Relaxed crystal structures

Mg3GeO5 (P63/mmc), relaxed in r2SCAN:
{"group": "P6_3/mmc", "cell": {"a": 3.118, "c": 21.68}, "sites": [["Mg", "2a", 0, 0, 0], ["Mg", "4e", 0, 0, 0.1179], ["Ge", "2c", "1/3", "2/3", 0.25], ["O", "2d", "1/3", "2/3", 0.75], ["O", "4f", "1/3", "2/3", 0.1673], ["O", "4f", "1/3", "2/3", 0.5587]]}

Mg3GeO5 (R-3m), relaxed in r2SCAN:
{"group": "R-3m", "cell": {"a": 5.886, "c": 71.601}, "sites": [["Mg", "3a", 0, 0, 0], ["Mg", "18h", 0.5027, 0.4973, 0.6994], ["Mg", "18h", 0.5001, 0.4999, 0.4001], ["Mg", "18h", 0.4974, 0.5026, 0.1008], ["Mg", "6c", 0, 0, 0.8001], ["Mg", "9d", 0.5, 0, 0.5], ["Ge", "6c", 0, 0, 0.3244], ["Ge", "6c", 0, 0, 0.4001], ["Ge", "6c", 0, 0, 0.4756], ["Ge", "6c", 0, 0, 0.125], ["O", "6c", 0, 0, 0.3492], ["O", "18h", 0.4989, 0.5011, 0.3502], ["O", "6c", 0, 0, 0.0495], ["O", "18h", 0.4849, 0.5151, 0.0514], ["O", "6c", 0, 0, 0.7507], ["O", "18h", 0.5152, 0.4848, 0.7488], ["O", "6c", 0, 0, 0.4508], ["O", "18h", 0.5017, 0.4983, 0.4501], ["O", "6c", 0, 0, 0.15], ["O", "18h", 0.4996, 0.5004, 0.1501]]}

Mg3GeO5 (P21/m), relaxed in r2SCAN:
{"group": "P2_1/m", "cell": {"a": 10.184, "b": 5.876, "c": 12.188, "beta": 98.37}, "sites": [["Mg", "2a", 0, 0, 0], ["Mg", "2e", 0.2548, 0.25, -0.0028], ["Mg", "2e", 0.9499, 0.25, 0.2019], ["Mg", "4f", 0.2027, -0.0037, 0.1997], ["Mg", "2e", 0.4507, 0.25, 0.1969], ["Mg", "4f", 0.6982, -0.0019, 0.1999], ["Mg", "4f", 0.9032, -0.0021, 0.4047], ["Mg", "2e", 0.1536, 0.75, 0.3972], ["Mg", "2e", 0.6391, 0.25, 0.4088], ["Ge", "2e", 0.4212, 0.75, 0.048], ["Ge", "2e", 0.9501, 0.75, 0.2003], ["Ge", "2e", 0.3119, 0.25, 0.4455], ["Ge", "2e", 0.478, 0.75, 0.3418], ["O", "2e", 0.1048, 0.25, 0.1001], ["O", "2e", 0.0874, 0.75, 0.1084], ["O", "4f", 0.3491, -0.0019, 0.0986], ["O", "2e", 0.6017, 0.25, 0.0994], ["O", "2e", 0.5941, 0.75, 0.0999], ["O", "4f", 0.8575, 0.9781, 0.1091], ["O", "2e", 0.7943, 0.25, 0.3022], ["O", "2e", 0.813, 0.75, 0.2902], ["O", "4f", 0.0438, 0.9782, 0.2889], ["O", "2e", 0.3008, 0.25, 0.2996], ["O", "2e", 0.3054, 0.75, 0.3003], ["O", "4f", 0.5495, 0.0029, 0.2996], ["O", "2e", -0.0118, 0.25, 0.5059], ["O", "2e", 0.4867, 0.25, 0.5081], ["O", "4f", 0.2514, -0.0009, 0.4971]]}

Mg3GeO5 (P21/m), relaxed in r2SCAN:
{"group": "P2_1/m", "cell": {"a": 10.255, "b": 5.951, "c": 13.171, "beta": 112.57}, "sites": [["Mg", "2a", 0, 0, 0], ["Mg", "2e", 0.2776, 0.25, 0.0115], ["Mg", "4f", 0.6031, 0.0002, 0.2047], ["Mg", "2e", 0.8606, 0.25, 0.1896], ["Mg", "2e", 0.322, 0.75, 0.1912], ["Mg", "2e", 0.7825, 0.75, 0.4005], ["Mg", "2e", 0.2794, 0.75, 0.399], ["Mg", "4f", 0.0357, 0.0068, 0.3978], ["Mg", "4f", 0.5291, 0.0026, 0.4028], ["Ge", "2e", 0.4261, 0.75, 0.0265], ["Ge", "2e", 0.9875, 0.75, 0.17], ["Ge", "2e", 0.2116, 0.25, 0.2482], ["Ge", "2e", 0.7851, 0.25, 0.3995], ["O", "2e", 0.1392, 0.25, 0.1016], ["O", "2e", 0.1099, 0.75, 0.1039], ["O", "4f", 0.3863, 0.9773, 0.0959], ["O", "2e", 0.6455, 0.25, 0.1155], ["O", "2e", 0.6121, 0.75, 0.0923], ["O", "4f", 0.8827, 0.9792, 0.1013], ["O", "2e", 0.5899, 0.25, 0.3111], ["O", "2e", 0.5686, 0.75, 0.3018], ["O", "4f", 0.8204, 0.025, 0.3115], ["O", "2e", 0.0705, 0.25, 0.2972], ["O", "2e", 0.0663, 0.75, 0.3116], ["O", "4f", 0.3122, 0.0015, 0.2972], ["O", "2e", 0.9957, 0.25, 0.4955], ["O", "2e", 0.5164, 0.25, 0.5091], ["O", "4f", 0.7605, 0.0247, 0.4911]]}

Mg3GeO5 (Cmcm), relaxed in r2SCAN:
{"group": "Cmcm", "cell": {"a": 2.893, "b": 9.671, "c": 12.365}, "sites": [["Ge", "4a", 0, 0, 0], ["Mg", "8f", 0, 0.2713, 0.1171], ["Mg", "4c", 0, 0.5326, 0.25], ["O", "4c", 0, 0.1718, 0.25], ["O", "8f", 0, 0.3707, 0.5392], ["O", "8f", 0, 0.0797, 0.6356]]}

Mg3GeO5 (P4/nmm), relaxed in r2SCAN:
{"group": "P4/nmm", "origin": 2, "cell": {"a": 6.511, "c": 4.696}, "sites": [["Mg", "2c", 0.25, 0.25, 0.4144], ["Mg", "4d", 0, 0, 0], ["Ge", "2b", 0.75, 0.25, 0.5], ["O", "2c", 0.25, 0.25, 0.8299], ["O", "8i", 0.25, 0.5437, 0.2644]]}

Sr3GeO5 (P4/ncc), no spin, relaxed in r2SCAN:
{"group": "P4/ncc", "origin": 2, "cell": {"a": 7.074, "c": 11.116}, "sites": [["Sr", "8f", 0.0558, 0.9442, 0.25], ["Sr", "4c", 0.25, 0.25, 0.0114], ["Ge", "4b", 0.75, 0.25, 0], ["O", "4c", 0.25, 0.25, 0.792], ["O", "16g", 0.9245, 0.163, 0.0977]]}

Mg2GeO4 (Imma), no spin, relaxed in r2SCAN:
{"group": "Imma", "cell": {"a": 5.819, "b": 11.763, "c": 8.383}, "sites": [["Mg", "4a", 0, 0, 0], ["Mg", "4e", 0, 0.25, 0.9777], ["Mg", "8g", 0.25, 0.1305, 0.25], ["Ge", "8h", 0, 0.117, 0.6187], ["O", "4e", 0, 0.25, 0.2213], ["O", "4e", 0, 0.25, 0.7298], ["O", "8h", 0, 0.9999, 0.25], ["O", "16j", 0.2492, 0.1231, 0.9973]]}

Mg3GeO5 (Pmma), relaxed in r2SCAN:
{"group": "Pmma", "cell": {"a": 5.852, "b": 2.982, "c": 21.032}, "sites": [["Mg", "2a", 0, 0, 0], ["Mg", "2f", 0.75, 0.5, 0.1054], ["Mg", "2f", 0.25, 0.5, 0.2968], ["Mg", "4i", -0.0096, 0, 0.3998], ["Mg", "2f", 0.25, 0.5, 0.4993], ["Ge", "2e", 0.25, 0, 0.1457], ["Ge", "2e", 0.75, 0, 0.2574], ["O", "2f", 0.25, 0.5, 0.9904], ["O", "4i", -0.0054, 0, 0.1045], ["O", "2f", 0.25, 0.5, 0.1943], ["O", "2f", 0.75, 0.5, 0.2088], ["O", "4i", 0.0088, 0, 0.2972], ["O", "2f", 0.25, 0.5, 0.3954], ["O", "2f", 0.75, 0.5, 0.4025], ["O", "2c", 0, 0, 0.5]]}

Mg10Ge3O16 (R-3m), no spin, relaxed in r2SCAN:
{"group": "R-3m", "cell": {"a": 5.9, "c": 28.651}, "sites": [["Mg", "3a", 0, 0, 0], ["Mg", "18h", 0.5028, 0.4972, 0.7484], ["Mg", "9d", 0.5, 0, 0.5], ["Ge", "6c", 0, 0, 0.311], ["Ge", "3b", 0, 0, 0.5], ["O", "6c", 0, 0, 0.3731], ["O", "18h", 0.4987, 0.5013, 0.3754], ["O", "6c", 0, 0, 0.1236], ["O", "18h", 0.4847, 0.5153, 0.1282]]}

Mg3GeO5 (C2/m), relaxed in r2SCAN:
{"group": "C2/m", "cell": {"a": 9.833, "b": 14.819, "c": 5.137, "beta": 98.73}, "sites": [["Mg", "4g", 0, 0.1036, 0], ["Mg", "4g", 0, 0.3062, 0], ["Mg", "4h", 0, 0.4019, 0.5], ["Mg", "4i", 0.1653, 0, 0.5122], ["Mg", "8j", 0.2474, 0.2013, 0.2486], ["Ge", "4h", 0, 0.2006, 0.5], ["Ge", "4i", 0.321, 0, 0.9726], ["O", "4i", 0.138, 0, 0.8977], ["O", "4i", 0.3695, 0, 0.651], ["O", "8j", 0.1071, 0.1142, 0.3611], ["O", "8j", 0.113, 0.2923, 0.3878], ["O", "8j", 0.1156, 0.2085, 0.8582], ["O", "8j", 0.123, 0.4018, 0.8551]]}
